Relaxed crystal structures

Zr3O4Te2 (I4/mmm), relaxed in r2SCAN:
{"group": "I4/mmm", "cell": {"a": 3.634, "c": 23.697}, "sites": [["Zr", "2a", 0, 0, 0], ["Zr", "4e", 0, 0, 0.3955], ["O", "8g", 0, 0.5, 0.0531], ["Te", "4e", 0, 0, 0.175]]}
